Relaxed surfaces of GeTa2Zr6O18 (C2/c)

Miller indices refer to the conventional cell with roughly a = 48.3 Å, b = 5.1 Å, c = 5.4 Å, beta = 100.3°. A slab's termination, or an adsorbate's site, needn't be the most stable one. Unless it was free, the lattice is the bulk crystal's, which may come from another functional.

A (001) slab (4 Ge, 72 O, 8 Ta and 24 Zr atoms), relaxed in r2SCAN with the first 42 atoms held:
108
Lattice="5.1072 0 0 2.5536 24.1711 0 0 0 26.2103" pbc="T T F"
O 5.318 2.304 11.139
O 2.509 6.461 11.187
Zr 6.552 18.354 11.236
O 5.071 6.987 11.368
O 2.227 9.001 11.365
Zr 6.178 10.708 11.602
O 5.425 20.165 11.696
Ge 6.036 23.935 11.784
O 2.871 3.535 11.871
Zr 3.625 12.992 11.966
O 4.781 14.699 12.202
O 2.517 16.712 12.199
Zr 3.999 5.346 12.331
O 5.062 17.239 12.38
O 2.764 21.395 12.428
Ta 1.315 2.469 12.628
O 2.165 0.766 12.775
Zr 1.471 7.626 12.786
O 0.469 4.273 13.032
O 5.452 9.331 13.089
O 2.577 11.358 13.149
O 5.084 11.87 13.061
O 2.209 13.897 13.121
O 2.084 18.956 13.178
Zr 6.19 15.603 13.424
O 5.495 22.462 13.436
Ta 6.346 20.759 13.582
O 4.897 1.833 13.783
O 2.599 5.989 13.83
Zr 3.662 17.882 13.879
O 5.144 6.516 14.011
O 2.88 8.529 14.008
Zr 4.036 10.236 14.245
O 4.79 19.694 14.339
Ge 4.179 23.464 14.427
O 2.236 3.063 14.515
Zr 1.482 12.521 14.609
O 5.434 14.228 14.845
O 2.59 16.241 14.842
Zr 1.108 4.875 14.975
O 5.152 16.768 15.023
O 2.343 20.924 15.071
O 5.119 10.577 7.552
O 2.341 20.11 7.696
O 5.851 23.011 7.821
O 2.591 12.772 8.102
O 4.638 2.893 8.291
Zr 5.992 8.969 8.37
O 4.859 7.344 8.637
Ta 6.463 21.473 8.57
O 2.197 7.267 8.757
O 2.699 9.701 8.816
Zr 3.791 11.347 8.817
Zr 3.618 18.83 8.829
Ge 2.009 0.09 8.912
O 4.871 20.576 9.133
O 2.273 4.178 9.282
O 5.279 15.101 9.384
Zr 6.54 13.589 9.499
O 2.629 17.302 9.583
Zr 1.189 5.725 9.688
Ta 3.81 3.022 9.811
O 5.115 17.892 9.819
O 2.55 22.095 9.813
O 3.037 1.159 9.969
Zr 3.56 7.961 10.093
O 5.029 9.665 10.083
O 5.045 12.306 10.324
O 4.66 4.754 10.403
O 2.833 14.451 10.548
O 2.875 19.647 10.475
O 2.471 11.873 10.616
O 4.859 22.922 10.632
Zr 4.098 16.106 10.695
Ta 3.936 21.286 11.036
Ta 3.725 1.943 15.174
Zr 3.562 7.123 15.515
O 2.802 0.306 15.579
O 5.19 11.356 15.594
O 4.785 3.582 15.736
O 4.828 8.777 15.662
O 3.001 18.474 15.807
O 2.615 10.923 15.886
O 2.632 13.564 16.127
Zr 4.101 15.267 16.118
O 4.623 22.07 16.241
O 5.111 1.134 16.397
O 2.546 5.336 16.391
Ta 3.85 20.207 16.4
Zr 6.472 17.504 16.522
O 5.031 5.927 16.627
Zr 1.121 9.639 16.711
O 2.382 8.128 16.826
O 5.388 19.05 16.929
O 2.79 2.652 17.077
Ge 5.652 23.138 17.298
Zr 4.043 4.399 17.381
Zr 3.87 11.881 17.393
O 4.962 13.527 17.394
O 5.464 15.961 17.454
Ta 1.198 1.756 17.641
O 2.802 15.884 17.574
Zr 1.669 14.259 17.84
O 3.023 20.336 17.92
O 5.07 10.457 18.109
O 1.81 0.218 18.389
O 5.32 3.118 18.514
O 2.541 12.651 18.658

A (201) slab (6 Ge, 108 O, 12 Ta and 36 Zr atoms), relaxed in r2SCAN with the first 90 atoms held:
162
Lattice="5.1072 0 0 2.5536 25.6641 0 0 0 31.7479" pbc="T T F"
Zr 4.036 11.249 11.727
O 4.638 4.657 11.801
O 0.21 2.115 12.033
Zr 6.19 16.669 12.029
Ge 6.036 25.161 12.14
O 2.764 22.543 12.247
Zr 3.637 7.989 12.251
O 2.084 20.001 12.479
Zr 1.482 13.409 12.553
O 2.509 6.173 12.936
O 4.762 9.595 12.899
Zr 3.662 18.806 12.943
O 2.871 3.168 13.003
O 5.434 15.031 13.136
O 5.071 6.651 13.221
Ta 6.346 21.683 13.246
O 2.165 0.274 13.316
O 2.53 11.567 13.375
O 5.131 12.086 13.394
Ta 1.315 1.97 13.523
O 2.59 17.002 13.548
O 5.495 23.379 13.453
O 2.227 8.622 13.633
Zr 3.999 4.846 13.826
O 5.152 17.48 13.834
O 4.79 20.484 13.767
O 2.898 14.057 13.87
Zr 1.071 10.243 14.216
O 0.469 3.652 14.29
O 4.897 1.11 14.522
Zr 4.024 15.664 14.518
Ge 4.179 24.156 14.629
Zr 1.471 6.983 14.74
O 2.343 21.537 14.736
Zr 3.625 12.404 15.043
O 3.023 18.996 14.968
O 2.599 5.167 15.425
O 5.452 8.59 15.388
Zr 6.552 17.801 15.433
O 2.236 2.163 15.492
O 4.781 14.025 15.626
O 5.144 5.645 15.71
Ta 3.868 20.677 15.735
O 5.495 24.932 15.806
O 2.577 10.561 15.865
O 5.084 11.08 15.883
O 4.719 22.373 15.942
Ta 3.793 0.964 16.013
O 2.517 15.996 16.038
O 2.88 7.616 16.122
Zr 1.108 3.841 16.315
O 5.062 16.474 16.323
O 5.425 19.479 16.256
O 2.209 13.052 16.36
Zr 4.036 9.238 16.705
O 4.638 2.646 16.78
O 0.21 0.104 17.012
Zr 6.19 14.658 17.008
Ge 6.036 23.15 17.119
Zr 3.637 5.978 17.23
O 2.764 20.532 17.226
Zr 1.482 11.398 17.532
O 2.084 17.99 17.457
O 2.509 4.161 17.914
O 4.762 7.584 17.878
Zr 3.662 16.795 17.922
O 2.871 1.157 17.981
O 5.434 13.02 18.115
O 5.071 4.64 18.2
Ta 6.346 19.671 18.225
O 4.719 23.926 18.295
O 2.53 9.556 18.354
O 5.131 10.074 18.373
O 5.495 21.368 18.432
O 2.59 14.991 18.527
Ta 3.868 25.623 18.502
O 2.227 6.61 18.612
O 4.79 18.473 18.745
Zr 3.999 2.835 18.804
O 2.898 12.046 18.849
O 5.152 15.469 18.812
Zr 1.071 8.232 19.195
O 0.469 1.64 19.269
Zr 4.024 13.652 19.497
O 7.45 24.763 19.501
Ge 4.179 22.144 19.608
Zr 1.471 4.972 19.719
O 2.343 19.526 19.715
O 3.023 16.984 19.947
Zr 3.625 10.392 20.021
O 2.331 21.776 7.222
O 6.129 24.451 7.197
Zr 3.626 20.603 8.231
Ta 6.519 23.116 8.216
O 1.937 10.298 8.542
O 2.537 13.379 8.532
O 3.27 16.057 8.667
O 2.525 19 8.681
O 4.878 22.229 8.804
O 5.085 19.268 8.91
Zr 1.368 12.037 9.309
Zr 3.902 17.643 9.578
O 2.608 23.648 9.594
O 4.819 2.872 9.657
Zr 3.53 14.497 9.918
Zr 1.476 8.939 9.965
O 2.867 21.08 10.001
Ge 0.7 1.287 10.199
O 5.324 10.505 10.395
Zr 6.463 19.737 10.436
O 2.22 4.478 10.451
O 2.53 7.29 10.581
O 5.05 13.091 10.617
O 4.904 16.041 10.563
O 5.152 7.604 10.717
O 2.506 1.626 10.768
Ta 3.886 22.75 10.77
Ta 3.529 3.223 10.95
O 2.508 12.454 10.952
O 4.862 24.313 10.994
O 2.512 17.966 11.075
O 2.776 9.713 11.248
O 5.377 21.441 11.279
Zr 1.136 5.93 11.381
O 2.245 15.036 11.356
O 5.059 18.46 11.413
O 2.602 3.182 20.335
O 5.416 6.605 20.392
Zr 6.525 15.711 20.367
O 2.284 0.2 20.469
O 4.885 11.928 20.5
O 5.149 3.676 20.673
O 5.153 9.188 20.795
Ta 4.132 18.418 20.798
O 5.353 22.993 20.754
O 2.509 14.038 21.031
O 5.155 20.015 20.98
Ta 6.328 24.556 20.978
O 2.61 8.551 21.131
O 2.757 5.6 21.184
O 5.131 14.351 21.167
Zr 1.198 1.904 21.312
O 5.441 17.164 21.297
O 2.337 11.136 21.353
Ge 6.961 20.355 21.549
O 4.794 0.561 21.747
Zr 4.13 7.144 21.83
Zr 6.185 12.702 21.783
O 2.842 18.769 22.091
Zr 3.759 3.998 22.17
O 2.5 23.658 22.154
Zr 1.186 9.604 22.439
O 2.576 2.373 22.838
O 5.336 25.076 22.944
O 5.136 2.641 23.067
O 4.391 5.585 23.081
O 5.124 8.263 23.216
O 5.724 11.343 23.206
Zr 4.034 1.039 23.517
Ta 3.695 24.19 23.532
O 2.776 25.53 24.526
O 4.085 22.854 24.551
